Relaxed point defects in TiN4Si2 (R-3m)

Each is one defect in a periodic cell, named by the atoms that it adds and removes. Nearby atoms may have rearranged, and its site needn't be the most stable one. Unless it was free, the lattice is the bulk crystal's, which may come from another functional.

One N vacancy (N47Si24Ti12), relaxed in r2SCAN:
83
Lattice="8.8263 5.0959 0 0 -10.1917 0 2.9421 -23.7807 -9.7706" pbc="T T T"
Ti 5.884 -28.971 -9.7
Ti 4.33 -26.281 -9.7
Ti 7.438 -26.28 -9.7
N 4.425 -28.019 -8.661
N 7.343 -28.019 -8.661
N 5.884 -25.49 -8.661
N 2.934 -30.579 -8.648
N 2.95 -25.483 -8.632
N 8.818 -25.482 -8.631
N 4.414 -22.919 -8.648
N 7.357 -22.92 -8.649
N 10.288 -22.935 -8.648
N 5.885 -20.372 -8.631
N 8.835 -20.387 -8.648
N 10.305 -17.837 -8.649
Si 2.942 -25.475 -6.881
Si 4.413 -22.929 -6.912
Si 7.356 -22.929 -6.913
Si 2.943 -20.381 -6.912
Si 5.885 -20.381 -6.883
Si 8.827 -20.38 -6.912
Si 4.416 -17.831 -6.917
Si 7.353 -17.831 -6.916
Si 10.299 -17.833 -6.912
Si 5.884 -15.288 -6.916
Si 8.827 -15.285 -6.883
Si 10.298 -12.736 -6.913
N 2.943 -23.777 -6.419
N 4.413 -21.23 -6.414
N 7.357 -21.23 -6.414
N 2.946 -18.68 -6.427
N 5.885 -18.679 -6.414
N 8.824 -18.68 -6.427
N 4.416 -16.135 -6.415
N 7.353 -16.135 -6.415
N 10.299 -16.134 -6.413
N 5.885 -13.59 -6.428
N 8.827 -13.585 -6.413
N 10.297 -11.039 -6.414
N 1.47 -17.832 -3.344
N 2.941 -15.274 -3.307
N 5.882 -15.289 -3.335
N 1.483 -12.75 -3.307
N 4.398 -12.75 -3.307
N 7.349 -12.744 -3.343
N 2.941 -10.195 -3.336
N 5.879 -10.197 -3.345
N 8.826 -10.193 -3.336
N 4.411 -7.641 -3.344
N 7.359 -7.648 -3.343
N 8.829 -5.101 -3.345
Si 7.354 -11.043 -2.856
Si 2.941 -8.495 -2.856
Si 5.883 -8.495 -2.872
Si 7.353 -5.947 -2.856
Si 8.825 -3.399 -2.872
Si 1.475 -16.133 -2.845
Si 5.875 -13.589 -2.845
Si 1.472 -11.05 -2.846
Si 4.409 -11.05 -2.846
Si 8.832 -8.493 -2.845
Si 4.407 -5.941 -2.845
Si 2.941 -13.591 -2.669
N 1.475 -11.069 -1.107
N 2.941 -8.501 -1.119
N 5.883 -8.494 -1.129
N 1.491 -5.928 -1.106
N 4.391 -5.928 -1.106
N 7.349 -5.942 -1.119
N 5.856 -3.388 -1.106
N 8.825 -3.399 -1.129
N 4.407 -0.878 -1.107
N 7.36 -0.846 -1.119
N 8.852 1.707 -1.106
Ti 1.467 -7.678 -0.005
Ti 0.022 -5.083 -0.003
Ti 5.863 -5.083 -0.003
Ti 8.798 -5.074 -0.003
Ti 7.388 -2.534 -0.005
Ti 2.941 -0.024 -0.004
Ti 5.912 0.022 -0.005
Ti 4.417 2.514 -0.004
Ti 7.322 2.563 -0.005
